Relaxed point defects in Tl2HfO3 (P21/m)

Each is one defect in a periodic cell, named by the atoms that it adds and removes. Nearby atoms may have rearranged, and its site needn't be the most stable one. Unless it was free, the lattice is the bulk crystal's, which may come from another functional.

One interstitial H atom (HHf8O24Tl16, charge +1), loosely relaxed in r2SCAN+rVV10:
49
Lattice="7.3871 -6.5548 0.307 -7.3871 -6.5548 -0.307 -5.4704 0 -8.958" pbc="T T T"
Tl -7.387 -7.42 -9.014
Tl -7.341 -4.137 -9.002
Tl -7.251 -10.689 -8.944
Tl 0.015 -7.412 -8.708
O -4.457 -10.684 -7.186
O -4.458 -7.401 -7.189
O -9.383 -5.774 -7.246
O -4.486 -4.128 -7.152
O -4.466 -0.863 -7.19
O -1.993 -9.05 -6.938
O -2.012 -5.763 -6.949
O -2.011 -2.503 -6.947
Tl -5.996 -9.041 -6.095
Tl -6.042 -5.772 -6.08
Tl -6.037 -2.486 -6.064
Hf -2.811 -10.689 -5.995
Hf -2.806 -7.405 -6.009
Hf -2.815 -4.134 -5.988
Hf -2.813 -0.862 -6.014
Tl 1.388 -5.775 -5.791
O -3.749 -12.334 -4.897
O -3.743 -9.039 -4.898
O -3.751 -5.781 -4.89
O -3.749 -2.483 -4.886
O -1.762 -10.682 -4.167
O -1.729 -7.397 -4.193
O -1.767 -4.128 -4.174
O -1.737 -0.851 -4.193
Tl -6.844 -7.43 -3.178
Hf -2.613 -12.407 -3.146
Hf -2.606 -8.951 -3.149
Hf -2.732 -5.753 -3.069
Hf -2.732 -2.504 -3.065
Tl 0.519 -10.688 -2.899
Tl 0.55 -7.388 -2.852
Tl 0.383 -4.135 -2.937
O -3.581 -10.674 -2.191
O -3.518 -7.418 -2.167
O -3.546 -4.128 -2.136
O -1.074 -12.288 -1.853
O -1.066 -9.073 -1.859
O 3.87 -7.389 -1.86
O -1.092 -5.767 -1.873
O -1.088 -2.485 -1.877
H 2.838 -4.101 -1.809
Tl -5.553 -5.747 -0.336
Tl 1.839 -9.05 -0.03
Tl 1.698 -5.782 0.055
Tl 1.707 -2.454 0.061

One interstitial H atom (HHf8O24Tl16, charge -1), loosely relaxed in r2SCAN+rVV10:
49
Lattice="7.3871 -6.5548 0.307 -7.3871 -6.5548 -0.307 -5.4704 0 -8.958" pbc="T T T"
Tl -7.263 -10.663 -8.97
Tl -7.282 -7.36 -8.986
Tl -7.476 -4.127 -8.907
Tl -3.96 -2.471 -8.889
Tl 0.008 -7.37 -8.63
H -6.039 -2.47 -8.216
O -4.4 -10.648 -7.115
O -4.366 -7.386 -7.14
O -9.319 -5.724 -7.148
O -4.353 -4.163 -7.096
O -4.37 -0.758 -7.098
O -1.897 -2.457 -6.85
O -1.921 -9.026 -6.845
O -1.9 -5.751 -6.84
Tl -5.952 -9.008 -6.063
Tl -5.914 -5.744 -6.084
Tl -6.007 -2.473 -6.123
Hf -2.764 -10.656 -5.908
Hf -2.739 -7.376 -5.918
Hf -2.707 -4.092 -5.939
Hf -2.721 -0.832 -5.939
Tl 1.456 -5.751 -5.728
O -3.681 -2.46 -4.869
O -3.708 -12.273 -4.818
O -3.711 -9.009 -4.81
O -3.695 -5.759 -4.836
O -1.707 -10.638 -4.114
O -1.695 -7.39 -4.112
O -1.695 -4.106 -4.129
O -1.699 -0.796 -4.129
Tl -6.898 -7.382 -3.185
Hf -2.663 -12.289 -3.017
Hf -2.667 -9.008 -2.994
Hf -2.654 -5.73 -3.028
Hf -2.702 -2.458 -3.041
Tl 0.535 -10.653 -2.904
Tl 0.571 -7.374 -2.845
Tl 0.503 -4.082 -2.826
O -3.546 -4.101 -2.17
O -3.461 -10.656 -2.068
O -3.467 -7.358 -2.077
O 3.838 -7.368 -1.867
O -1.076 -2.444 -1.87
O -1.012 -12.285 -1.822
O -1.016 -9.01 -1.81
O -1.019 -5.719 -1.838
Tl -5.491 -5.747 -0.281
Tl 1.862 -9.016 0.042
Tl 1.944 -5.713 0.013

One interstitial H atom (HHf8O24Tl16, atomic moments summing to 0.5 μB), loosely relaxed in r2SCAN+rVV10:
49
Lattice="7.3871 -6.5548 0.307 -7.3871 -6.5548 -0.307 -5.4704 0 -8.958" pbc="T T T"
Tl -7.316 -7.36 -9.024
Tl -7.402 -4.105 -9.002
H -1.241 -5.776 -7.499
O -4.378 -10.665 -7.172
O -4.396 -7.356 -7.186
O -9.291 -5.735 -7.187
O -4.387 -4.112 -7.189
O -4.355 -0.818 -7.164
O -1.941 -9.007 -6.858
O -1.917 -2.47 -6.84
O -1.848 -5.744 -6.74
Hf -10.118 -7.357 -6.277
Tl -6.034 -9.038 -6.236
Tl -5.981 -5.726 -6.159
Tl -5.995 -2.429 -6.21
Hf -2.75 -10.673 -5.972
Hf -2.849 -7.467 -5.904
Hf -2.838 -4.01 -5.903
Tl 1.481 -5.731 -5.805
O -3.71 -12.293 -4.876
O -3.756 -9.021 -4.868
O -3.715 -5.736 -4.901
O -3.751 -2.456 -4.867
O -1.729 -10.637 -4.159
O -1.747 -7.39 -4.14
O -1.743 -4.083 -4.137
O -1.727 -0.83 -4.149
Tl -6.835 -7.392 -3.257
Hf -2.692 -12.289 -3.061
Hf -2.698 -9.019 -3.05
Hf -2.706 -5.734 -3.063
Tl 0.539 -10.649 -2.96
Hf -2.705 -2.445 -3.043
Tl 0.489 -7.379 -2.936
Tl 0.483 -4.085 -2.935
O -3.518 -10.654 -2.151
O -3.543 -4.095 -2.157
O -3.533 -7.374 -2.147
O -1.02 -12.278 -1.911
O -1.054 -9.021 -1.864
O -1.078 -5.732 -1.873
O -1.067 -2.452 -1.855
O 3.867 -7.364 -1.843
Tl -5.546 -5.733 -0.351
Tl -1.746 -10.624 -0.139
Tl 1.692 -5.728 -0.104
Tl 1.941 -2.457 -0.052
Tl 1.918 -9.002 -0.047
Tl 5.767 -7.383 0.166

One interstitial H atom (HHf8O24Tl16, charge +1), loosely relaxed in HSE06:
49
Lattice="7.3871 -6.5548 0.307 -7.3871 -6.5548 -0.307 -5.4704 0 -8.958" pbc="T T T"
Tl -7.243 -10.692 -8.96
Tl -7.347 -4.141 -9.024
Tl -3.766 -5.775 -8.878
Tl -3.758 -2.465 -8.885
O -4.455 -10.686 -7.179
O -4.457 -7.395 -7.191
O -9.395 -5.774 -7.236
O -4.457 -0.87 -7.185
O -4.484 -4.127 -7.149
O -2.002 -9.045 -6.928
O -2.014 -5.756 -6.942
O -2.021 -2.501 -6.942
Tl -5.973 -9.04 -6.099
Tl -6.019 -5.773 -6.077
Tl -6.021 -2.49 -6.054
Hf -2.817 -10.685 -5.991
Hf -2.815 -7.395 -6.013
Hf -2.823 -4.133 -5.984
Hf -2.814 -0.865 -6.002
Tl 1.405 -5.772 -5.787
O -3.743 -12.335 -4.898
O -3.735 -9.032 -4.898
O -3.745 -5.777 -4.885
O -3.746 -2.486 -4.884
O -1.775 -10.684 -4.166
O -1.741 -7.397 -4.197
O -1.769 -4.125 -4.177
O -1.735 -0.851 -4.196
Hf -2.607 -8.951 -3.15
Tl -6.853 -7.428 -3.169
Hf -2.614 -12.417 -3.149
Hf -2.729 -5.749 -3.073
Hf -2.728 -2.501 -3.075
Tl 0.494 -10.692 -2.885
Tl 0.374 -4.137 -2.935
Tl 0.539 -7.387 -2.842
O -3.584 -10.68 -2.206
O -3.509 -7.414 -2.177
O -3.538 -4.124 -2.146
O -1.084 -12.289 -1.855
O -1.075 -9.075 -1.864
O 3.876 -7.397 -1.864
O -1.094 -5.762 -1.882
O -1.089 -2.492 -1.889
H 2.841 -4.106 -1.82
Tl -5.553 -5.74 -0.317
Tl -1.913 -7.428 -0.083
Tl 1.835 -9.044 -0.004
Tl 5.484 -7.418 0.225

One interstitial H atom (HHf8O24Tl16, atomic moments summing to 0.4 μB), loosely relaxed in HSE06:
49
Lattice="7.3871 -6.5548 0.307 -7.3871 -6.5548 -0.307 -5.4704 0 -8.958" pbc="T T T"
Tl -7.427 -7.41 -9.019
Tl -7.351 -4.135 -9.016
Tl -7.261 -10.688 -8.946
Tl -0.047 -7.415 -8.713
O -4.396 -10.684 -7.172
O -4.413 -7.401 -7.18
O -9.334 -5.77 -7.17
O -4.422 -0.856 -7.185
O -4.446 -4.138 -7.147
O -1.949 -9.045 -6.876
O -1.973 -5.76 -6.891
O -1.981 -2.498 -6.899
Tl -5.951 -9.038 -6.131
Tl -6.01 -5.771 -6.103
Tl -6.024 -2.483 -6.105
Hf -2.781 -10.684 -5.974
Hf -2.784 -7.402 -5.993
Hf -2.798 -4.128 -5.98
Hf -2.792 -0.861 -6
Tl 1.43 -5.771 -5.819
O -3.747 -12.331 -4.904
O -3.738 -9.035 -4.903
O -3.746 -5.778 -4.894
O -3.753 -2.484 -4.899
O -1.73 -7.401 -4.184
O -1.766 -4.125 -4.174
O -1.741 -0.853 -4.186
O -1.765 -10.684 -4.147
Hf -2.642 -12.412 -3.155
Hf -2.627 -8.951 -3.155
Tl -6.887 -7.43 -3.144
Hf -2.743 -5.752 -3.085
Hf -2.758 -2.507 -3.087
Tl 0.488 -10.695 -2.855
Tl 0.346 -4.133 -2.925
Tl 0.536 -7.387 -2.807
O -3.627 -10.677 -2.266
O -3.546 -7.415 -2.218
O -3.582 -4.131 -2.197
O -1.122 -12.301 -1.859
O -1.109 -9.071 -1.862
O 3.823 -7.397 -1.922
O -1.117 -5.753 -1.893
O -1.135 -2.49 -1.897
H 2.808 -4.101 -1.822
Tl -5.479 -5.752 -0.331
Tl 1.841 -9.057 -0.01
Tl 1.756 -5.789 0.068
Tl 1.681 -2.465 0.065

One interstitial H atom (HHf8O24Tl16, charge -1), relaxed in HSE06:
49
Lattice="7.3871 -6.5548 0.307 -7.3871 -6.5548 -0.307 -5.4704 0 -8.958" pbc="T T T"
Tl -7.267 -10.67 -8.993
Tl -7.285 -7.364 -9.012
Tl -7.489 -4.131 -8.926
Tl -3.961 -2.478 -8.873
Tl -0.005 -7.371 -8.654
H -6.051 -2.468 -8.234
O -4.4 -10.642 -7.108
O -4.361 -7.386 -7.137
O -9.322 -5.723 -7.139
O -4.349 -4.163 -7.088
O -4.366 -0.759 -7.097
O -1.929 -9.024 -6.836
O -1.908 -5.746 -6.833
O -1.899 -2.454 -6.838
Tl -5.945 -9.001 -6.065
Tl -5.891 -5.749 -6.08
Tl -5.997 -2.474 -6.112
Hf -2.768 -10.657 -5.907
Hf -2.742 -7.373 -5.914
Hf -2.708 -4.086 -5.932
Hf -2.722 -0.833 -5.934
Tl 1.478 -5.743 -5.722
O -3.673 -2.457 -4.863
O -3.7 -12.275 -4.816
O -3.708 -9.01 -4.815
O -3.687 -5.756 -4.833
O -1.715 -10.64 -4.117
O -1.698 -7.387 -4.118
O -1.698 -4.104 -4.126
O -1.702 -0.797 -4.131
Tl -6.913 -7.391 -3.185
Hf -2.659 -12.294 -3.021
Hf -2.665 -9.005 -3.008
Hf -2.648 -5.733 -3.031
Hf -2.697 -2.457 -3.042
Tl 0.518 -10.65 -2.906
Tl 0.554 -7.381 -2.838
Tl 0.489 -4.08 -2.817
O -3.532 -4.104 -2.178
O -3.448 -10.656 -2.081
O -3.458 -7.362 -2.085
O 3.845 -7.369 -1.876
O -1.079 -2.444 -1.867
O -1.013 -12.286 -1.83
O -1.029 -9.014 -1.815
O -1.021 -5.719 -1.843
Tl -5.48 -5.74 -0.256
Tl 1.95 -5.706 0.03
Tl 1.862 -9.016 0.065

One O vacancy (Hf8O23Tl16, charge +2), loosely relaxed in r2SCAN+rVV10:
47
Lattice="7.3871 -6.5548 0.307 -7.3871 -6.5548 -0.307 -5.4704 0 -8.958" pbc="T T T"
Tl -7.238 -7.401 -8.988
Tl -7.251 -4.121 -8.994
Tl -7.6 -10.633 -8.825
Tl -0.137 -7.438 -8.532
O -4.373 -10.623 -7.162
O -9.349 -5.744 -7.191
O -4.375 -0.848 -7.155
O -4.399 -7.383 -7.106
O -4.418 -4.096 -7.105
O -1.897 -8.982 -6.891
O -1.941 -5.734 -6.87
O -1.903 -2.511 -6.888
Tl -5.976 -5.75 -6.104
Tl -5.925 -2.446 -6.081
Hf -2.726 -10.617 -5.997
Tl -5.886 -9.027 -6.044
Hf -2.735 -0.868 -5.992
Hf -2.762 -7.365 -5.911
Tl 1.373 -5.735 -5.881
Hf -2.785 -4.117 -5.901
O -3.66 -9.046 -4.838
O -3.714 -5.745 -4.815
O -3.673 -2.435 -4.836
O 3.51 -5.749 -4.59
O -1.76 -10.787 -4.097
O -1.721 -7.374 -4.097
O -1.729 -4.091 -4.093
O -1.766 -0.692 -4.088
Tl -6.854 -7.398 -3.196
Tl 0.533 -10.617 -2.982
Hf -2.654 -9.011 -2.995
Hf -2.687 -5.732 -2.994
Hf -2.664 -2.452 -2.992
Tl 0.512 -7.348 -2.906
Hf 4.44 -5.733 -2.903
Tl 0.502 -4.116 -2.923
O -3.462 -10.679 -2.054
O -3.483 -7.395 -2.063
O -3.493 -4.075 -2.063
O -0.996 -9.066 -1.853
O -1.032 -5.736 -1.811
O -1.016 -2.411 -1.832
O 3.92 -7.336 -1.744
Tl -5.534 -5.716 -0.289
Tl 1.769 -8.989 -0.034
Tl 1.779 -5.726 0.032
Tl 1.775 -2.461 -0.012

One O vacancy (Hf8O23Tl16), loosely relaxed in r2SCAN+rVV10:
47
Lattice="7.3871 -6.5548 0.307 -7.3871 -6.5548 -0.307 -5.4704 0 -8.958" pbc="T T T"
Tl -7.199 -7.395 -8.984
Tl -7.414 -4.084 -8.958
Tl -7.539 -10.628 -8.944
Tl 0.401 -7.279 -8.71
O -4.345 -7.387 -7.151
O -4.394 -0.811 -7.16
O -4.429 -10.656 -7.149
O -9.344 -5.743 -7.107
O -4.476 -4.085 -7.089
O -1.935 -9.041 -6.873
O -1.951 -5.698 -6.867
O -1.971 -2.483 -6.85
Tl -5.892 -8.984 -6.051
Tl -6.015 -5.756 -6.134
Tl -6.144 -2.468 -6.096
Hf -2.787 -10.64 -5.973
Hf -2.722 -7.364 -5.952
Hf -2.785 -0.854 -5.959
Hf -2.835 -4.103 -5.898
Tl 1.325 -5.732 -5.8
O -3.695 -9.012 -4.839
O -3.713 -5.768 -4.83
O -3.716 -2.428 -4.809
O 3.531 -5.752 -4.508
O -1.774 -10.735 -4.135
O -1.697 -7.378 -4.125
O -1.741 -4.082 -4.105
O -1.752 -0.743 -4.092
Tl -6.824 -7.38 -3.145
Tl 0.429 -10.771 -2.955
Hf -2.645 -9.002 -3.032
Hf -2.677 -5.739 -3.009
Hf -2.689 -2.45 -2.998
Tl 0.493 -4.089 -2.906
Tl 0.571 -7.393 -2.841
Hf 4.55 -5.75 -2.836
O -3.462 -10.668 -2.097
O -3.468 -7.398 -2.087
O -3.524 -4.089 -2.104
O -0.987 -9.052 -1.872
O 3.903 -7.347 -1.764
O -1.053 -5.728 -1.824
O -1.046 -2.44 -1.79
Tl -5.598 -5.743 -0.307
Tl 1.903 -9.019 -0.037
Tl 1.817 -5.722 0.033
Tl 1.855 -2.486 0.033

One O vacancy (Hf8O23Tl16, charge +1, atomic moments summing to 0.4 μB), loosely relaxed in r2SCAN+rVV10:
47
Lattice="7.3871 -6.5548 0.307 -7.3871 -6.5548 -0.307 -5.4704 0 -8.958" pbc="T T T"
Tl -7.223 -7.399 -9.002
Tl -7.339 -4.106 -8.972
Tl -7.591 -10.621 -8.888
Tl 0.19 -7.328 -8.696
O -4.408 -10.645 -7.165
O -9.361 -5.751 -7.162
O -4.41 -0.838 -7.153
O -4.378 -7.383 -7.137
O -4.462 -4.094 -7.101
O -1.924 -9.017 -6.892
O -1.953 -5.711 -6.881
O -1.96 -2.498 -6.879
Tl -5.897 -9.009 -6.054
Tl -5.998 -5.761 -6.116
Tl -6.038 -2.463 -6.068
Hf -2.763 -10.63 -5.997
Hf -2.775 -0.862 -5.978
Hf -2.741 -7.367 -5.948
Hf -2.822 -4.113 -5.906
Tl 1.347 -5.733 -5.849
O -3.685 -9.028 -4.851
O -3.721 -5.759 -4.831
O -3.715 -2.438 -4.826
O 3.521 -5.754 -4.549
O -1.773 -10.755 -4.131
O -1.714 -7.376 -4.124
O -1.747 -4.085 -4.104
O -1.766 -0.73 -4.105
Tl -6.847 -7.384 -3.173
Hf -2.658 -9.006 -3.025
Hf -2.689 -5.741 -3.012
Hf -2.689 -2.454 -3.004
Tl 0.45 -10.721 -2.936
Tl 0.532 -7.376 -2.893
Hf 4.505 -5.743 -2.872
Tl 0.492 -4.103 -2.91
O -3.47 -10.674 -2.088
O -3.484 -7.398 -2.084
O -3.514 -4.087 -2.089
O -1.004 -9.052 -1.869
O 3.915 -7.341 -1.753
O -1.05 -5.735 -1.825
O -1.046 -2.428 -1.811
Tl -5.564 -5.742 -0.298
Tl 1.833 -9.007 -0.036
Tl 1.795 -5.731 0.027
Tl 1.793 -2.477 0.018

One O vacancy (Hf8O23Tl16, charge +2), loosely relaxed in HSE06:
47
Lattice="7.3871 -6.5548 0.307 -7.3871 -6.5548 -0.307 -5.4704 0 -8.958" pbc="T T T"
Tl -7.241 -7.41 -9.017
Tl -7.253 -4.117 -9.02
Tl -7.605 -10.628 -8.827
Tl -0.131 -7.452 -8.533
O -4.375 -10.621 -7.159
O -9.362 -5.742 -7.183
O -4.4 -7.376 -7.098
O -4.418 -4.094 -7.101
O -4.37 -0.854 -7.149
O -1.905 -8.983 -6.877
O -1.951 -5.731 -6.867
O -1.912 -2.5 -6.877
Tl -5.966 -5.742 -6.091
Tl -5.913 -2.453 -6.078
Hf -2.732 -10.613 -5.996
Tl -5.865 -9.022 -6.039
Hf -2.737 -0.866 -5.983
Hf -2.761 -7.363 -5.911
Tl 1.379 -5.74 -5.887
Hf -2.784 -4.112 -5.904
O -3.652 -9.044 -4.833
O -3.704 -5.743 -4.818
O -3.668 -2.435 -4.833
O 3.505 -5.747 -4.599
O -1.769 -10.792 -4.102
O -1.729 -7.377 -4.098
O -1.739 -4.09 -4.094
O -1.765 -0.688 -4.09
Tl -6.854 -7.398 -3.197
Tl 0.525 -10.613 -2.997
Hf -2.646 -9.017 -2.998
Hf -2.688 -5.735 -3.001
Hf -2.659 -2.448 -3
Tl 0.482 -7.359 -2.898
Hf 4.431 -5.739 -2.925
Tl 0.477 -4.115 -2.922
O -3.438 -10.694 -2.057
O -3.471 -7.403 -2.074
O -3.484 -4.072 -2.077
O -0.997 -9.08 -1.857
O -1.042 -5.736 -1.814
O -1.017 -2.401 -1.842
O 3.945 -7.33 -1.744
Tl -5.538 -5.717 -0.268
Tl 1.778 -8.981 -0.005
Tl 1.79 -2.461 0.007
Tl 1.776 -5.72 0.056

One O vacancy (Hf8O23Tl16, charge +1, atomic moments summing to 0.4 μB), loosely relaxed in HSE06:
47
Lattice="7.3871 -6.5548 0.307 -7.3871 -6.5548 -0.307 -5.4704 0 -8.958" pbc="T T T"
Tl -7.226 -7.407 -9.025
Tl -7.346 -4.107 -8.998
Tl -7.588 -10.619 -8.896
Tl 0.198 -7.341 -8.697
O -4.407 -10.639 -7.161
O -9.378 -5.746 -7.154
O -4.376 -7.382 -7.135
O -4.462 -4.098 -7.096
O -4.404 -0.836 -7.149
O -1.931 -9.021 -6.878
O -1.967 -5.71 -6.874
O -1.966 -2.487 -6.867
Tl -5.983 -5.765 -6.11
Tl -6.022 -2.465 -6.075
Hf -2.772 -10.625 -5.986
Tl -5.881 -9.002 -6.049
Hf -2.78 -0.861 -5.969
Hf -2.744 -7.368 -5.946
Tl 1.35 -5.735 -5.857
Hf -2.822 -4.106 -5.907
O -3.683 -9.026 -4.844
O -3.712 -5.757 -4.833
O -3.708 -2.437 -4.821
O 3.512 -5.751 -4.561
O -1.775 -10.757 -4.131
O -1.727 -7.377 -4.122
O -1.752 -4.082 -4.108
O -1.765 -0.729 -4.104
Tl -6.836 -7.391 -3.178
Hf -2.656 -9.012 -3.029
Hf -2.687 -5.735 -3.017
Hf -2.686 -2.456 -3.01
Tl 0.442 -10.721 -2.942
Tl 0.509 -7.381 -2.885
Hf 4.492 -5.746 -2.899
Tl 0.468 -4.101 -2.909
O -3.449 -10.687 -2.091
O -3.472 -7.4 -2.096
O -3.508 -4.084 -2.096
O -1.006 -9.062 -1.876
O 3.939 -7.337 -1.757
O -1.057 -5.737 -1.829
O -1.049 -2.416 -1.815
Tl -5.579 -5.742 -0.282
Tl 1.85 -9 -0.016
Tl 1.793 -5.728 0.046
Tl 1.805 -2.479 0.044

One O vacancy (Hf8O23Tl16), relaxed in HSE06:
47
Lattice="7.3871 -6.5548 0.307 -7.3871 -6.5548 -0.307 -5.4704 0 -8.958" pbc="T T T"
Tl -7.533 -10.629 -8.965
Tl -7.196 -7.404 -9.006
Tl -7.423 -4.091 -8.98
Tl 0.418 -7.286 -8.712
O -4.382 -0.808 -7.159
O -4.429 -10.646 -7.141
O -4.341 -7.389 -7.147
O -9.354 -5.737 -7.101
O -4.479 -4.091 -7.08
O -1.941 -9.036 -6.859
O -1.967 -5.696 -6.86
O -1.981 -2.48 -6.841
Tl -6.007 -5.764 -6.135
Tl -6.143 -2.472 -6.108
Hf -2.791 -10.637 -5.97
Tl -5.88 -8.976 -6.042
Hf -2.784 -0.852 -5.955
Hf -2.727 -7.359 -5.944
Hf -2.84 -4.098 -5.893
Tl 1.338 -5.736 -5.811
O -3.691 -9.012 -4.835
O -3.713 -5.765 -4.829
O -3.707 -2.424 -4.807
O 3.534 -5.75 -4.516
O -1.78 -10.734 -4.137
O -1.705 -7.379 -4.124
O -1.747 -4.08 -4.106
O -1.749 -0.74 -4.092
Tl -6.82 -7.389 -3.143
Tl 0.409 -10.782 -2.963
Hf -2.643 -9.003 -3.035
Hf -2.677 -5.739 -3.017
Hf -2.685 -2.447 -3.004
Tl 0.473 -4.085 -2.905
Tl 0.558 -7.398 -2.834
Hf 4.546 -5.754 -2.849
O -3.445 -10.676 -2.102
O -3.46 -7.399 -2.095
O -3.512 -4.087 -2.114
O -0.986 -9.057 -1.884
O 3.924 -7.343 -1.767
O -1.059 -5.729 -1.832
O -1.053 -2.434 -1.789
Tl -5.618 -5.74 -0.291
Tl 1.918 -9.013 -0.015
Tl 1.816 -5.72 0.053
Tl 1.859 -2.489 0.062

One interstitial Mg atom (Hf8MgO24Tl16, charge +2), loosely relaxed in r2SCAN+rVV10:
49
Lattice="7.3871 -6.5548 0.307 -7.3871 -6.5548 -0.307 -5.4704 0 -8.958" pbc="T T T"
Tl -7.179 -10.665 -8.993
Tl -7.212 -7.377 -8.98
Tl -7.257 -4.116 -9.018
O -4.528 -10.687 -7.168
O -4.533 -7.358 -7.17
O -9.334 -5.654 -7.206
O -4.302 -4.061 -7.09
O -4.287 -0.865 -7.11
O -1.958 -5.825 -6.897
O -1.817 -2.466 -6.861
O -2.022 -9.015 -6.839
Hf -9.964 -7.334 -6.27
Mg -4.968 -2.454 -6.319
Tl -6.116 -9.022 -6.081
Tl -5.977 -5.633 -6.069
Hf -2.589 -4.144 -5.959
Hf -2.958 -10.685 -5.939
Hf -2.968 -7.347 -5.935
Tl 1.411 -5.846 -5.755
Tl -0.17 -9.006 -5.447
O -3.65 -2.453 -4.88
O -3.66 -12.308 -4.833
O -3.783 -9.019 -4.817
O -3.675 -5.723 -4.831
O -9.021 -7.365 -4.451
O -1.649 -10.549 -4.228
O -1.665 -7.464 -4.223
O -1.646 -4.106 -4.139
Tl -6.781 -7.383 -3.218
Hf -2.6 -12.305 -3.026
Hf -2.644 -9.012 -3.018
Hf -2.611 -5.723 -3.022
Hf -2.612 -2.456 -3.046
Tl 0.597 -4.087 -2.887
Tl 0.723 -10.675 -2.735
Tl 0.661 -7.334 -2.722
O -3.434 -10.664 -2.132
O -3.433 -7.364 -2.116
O -3.425 -4.101 -2.114
O -0.951 -12.274 -1.855
O -0.973 -2.458 -1.857
O -0.986 -9.009 -1.838
O 3.975 -7.361 -1.804
O -0.975 -5.737 -1.841
Tl -5.513 -5.762 -0.288
Tl 2.192 -2.451 -0.177
Tl 1.894 -8.996 0.025
Tl 1.931 -5.69 0.021
Tl 5.674 -7.385 0.229

One interstitial Mg atom (Hf8MgO24Tl16), relaxed in r2SCAN+rVV10:
49
Lattice="7.3871 -6.5548 0.307 -7.3871 -6.5548 -0.307 -5.4704 0 -8.958" pbc="T T T"
Tl -11.501 -5.659 -9.203
Tl -7.36 -10.617 -9.007
Tl -7.417 -4.235 -8.941
Tl -4.14 -2.555 -8.862
Mg -8.836 -7.35 -8.667
Tl 0.004 -7.39 -8.69
O -9.534 -5.905 -7.333
O -4.49 -10.637 -7.116
O -4.462 -4.148 -7.096
O -4.718 -0.795 -7.062
O -4.383 -7.392 -7.033
O -2.119 -2.277 -7.034
O -1.927 -9.032 -6.763
O -1.916 -5.724 -6.764
Tl -6.349 -2.471 -6.18
Tl -5.967 -8.979 -6.053
Tl -6 -5.756 -6.143
Hf -2.839 -10.661 -5.944
Hf -2.775 -7.37 -5.879
Hf -2.836 -4.099 -5.933
Hf -3.08 -0.835 -5.851
Tl 1.187 -5.655 -5.699
O -3.81 -12.259 -4.835
O -3.733 -9.065 -4.794
O -3.727 -5.703 -4.8
O -3.794 -2.499 -4.839
O -1.749 -10.7 -4.171
O -1.812 -0.819 -4.169
O -1.754 -4.063 -4.14
O -1.804 -7.381 -4.033
Tl -6.889 -7.393 -3.205
Hf -2.669 -12.29 -3.048
Tl 0.525 -10.71 -2.994
Hf -2.679 -9.018 -2.979
Hf -2.681 -5.727 -2.983
Hf -2.688 -2.473 -3.035
Tl 0.749 -7.459 -2.892
Tl 0.518 -4.076 -2.873
O -3.501 -10.662 -2.105
O -3.535 -4.095 -2.104
O -1.057 -12.311 -1.858
O -0.982 -9.168 -1.93
O -1 -5.597 -1.932
O -3.398 -7.387 -1.803
O 3.828 -7.373 -1.835
O -1.087 -2.433 -1.824
Tl -0.573 -7.342 -0.221
Tl 2.131 -9.042 -0.057
Tl 2.21 -5.679 -0.095

One interstitial Mg atom (Hf8MgO24Tl16, charge +1, atomic moments summing to 0.5 μB), loosely relaxed in r2SCAN+rVV10:
49
Lattice="7.3871 -6.5548 0.307 -7.3871 -6.5548 -0.307 -5.4704 0 -8.958" pbc="T T T"
Tl -7.137 -10.651 -8.999
Tl -7.21 -7.346 -8.979
Tl -7.402 -4.078 -8.98
O -4.539 -10.691 -7.153
O -4.511 -7.374 -7.167
O -9.344 -5.648 -7.191
O -4.233 -4.056 -7.134
O -4.292 -0.867 -7.105
O -1.915 -5.834 -6.872
O -1.792 -2.452 -6.853
O -1.993 -9.026 -6.767
Hf -9.972 -7.333 -6.272
Mg -4.959 -2.481 -6.347
Tl -6.003 -5.618 -6.185
Tl -6.12 -9.018 -6.084
Hf -2.558 -4.146 -5.97
Hf -2.974 -10.682 -5.923
Hf -2.959 -7.346 -5.932
Tl 1.392 -5.85 -5.739
Tl -0.141 -9.05 -5.363
O -3.673 -5.706 -4.859
O -3.646 -2.457 -4.9
O -3.673 -12.319 -4.828
O -3.804 -9.013 -4.807
O -9.009 -7.358 -4.469
O -1.685 -10.565 -4.207
O -1.684 -7.457 -4.199
O -1.624 -4.11 -4.147
Tl -6.761 -7.368 -3.266
Hf -2.594 -2.455 -3.073
Hf -2.59 -12.296 -3.031
Hf -2.674 -9.011 -3.011
Hf -2.635 -5.723 -3.043
Tl 0.596 -4.089 -2.807
Tl 0.626 -7.318 -2.688
Tl 0.785 -10.659 -2.644
O -3.472 -4.086 -2.197
O -3.442 -10.674 -2.123
O -3.473 -7.354 -2.138
O -0.949 -12.284 -1.856
O 3.971 -7.366 -1.854
O -0.972 -2.446 -1.873
O -1.023 -8.986 -1.837
O -1.037 -5.729 -1.828
Tl -5.581 -5.766 -0.269
Tl 2.214 -2.468 -0.177
Tl 2.064 -9.001 -0.017
Tl 1.933 -5.753 0.006
Tl 5.707 -7.406 0.231
